Relaxed crystal structures

CaGe7P10 (P1), relaxed in r2SCAN:
{"group": "P1", "cell": {"a": 6.344, "b": 8.159, "c": 8.484, "alpha": 107.14, "beta": 99.99, "gamma": 104.05}, "sites": [["Ca", "1a", 0.085, 0.0106, -0.0577], ["Ge", "1a", 0.0412, 0.8248, 0.4414], ["Ge", "1a", 0.2241, 0.5808, 0.0869], ["Ge", "1a", 0.4354, 0.2986, 0.7449], ["Ge", "1a", 0.4884, 0.6349, 0.5229], ["Ge", "1a", 0.5669, 0.0121, 0.3602], ["Ge", "1a", 0.6702, 0.3788, 0.1753], ["Ge", "1a", 0.9501, 0.4568, 0.6193], ["P", "1a", 0.1082, 0.3427, 0.8192], ["P", "1a", 0.2126, 0.7274, 0.6474], ["P", "1a", 0.279, 0.1034, 0.4563], ["P", "1a", 0.3408, 0.4142, 0.2481], ["P", "1a", 0.4269, 0.8459, 0.0745], ["P", "1a", 0.5633, 0.1518, 0.9145], ["P", "1a", 0.6856, 0.5668, 0.7402], ["P", "1a", 0.7572, 0.9064, 0.5581], ["P", "1a", 0.8527, 0.2459, 0.3457], ["P", "1a", 0.9001, 0.6409, 0.1554]]}

SrGe7P10 (P1), relaxed in PBEsol:
{"group": "P1", "cell": {"a": 6.284, "b": 8.146, "c": 8.259, "alpha": 106.58, "beta": 99.11, "gamma": 105.28}, "sites": [["Sr", "1a", -0.0107, -0.0042, -0.0033], ["Ge", "1a", 0.0453, 0.8242, 0.4501], ["Ge", "1a", 0.2339, 0.5789, 0.0844], ["Ge", "1a", 0.4198, 0.29, 0.7395], ["Ge", "1a", 0.4881, 0.6373, 0.5274], ["Ge", "1a", 0.5728, 0.0098, 0.3587], ["Ge", "1a", 0.6652, 0.3785, 0.1695], ["Ge", "1a", 0.9532, 0.4592, 0.6244], ["P", "1a", 0.0899, 0.3293, 0.8205], ["P", "1a", 0.2238, 0.7366, 0.6669], ["P", "1a", 0.2734, 0.0995, 0.4431], ["P", "1a", 0.3367, 0.4107, 0.2529], ["P", "1a", 0.4363, 0.8487, 0.0632], ["P", "1a", 0.5358, 0.1376, 0.9124], ["P", "1a", 0.6813, 0.5631, 0.746], ["P", "1a", 0.7623, 0.9135, 0.5699], ["P", "1a", 0.8598, 0.2514, 0.3425], ["P", "1a", 0.9094, 0.6469, 0.1547]]}
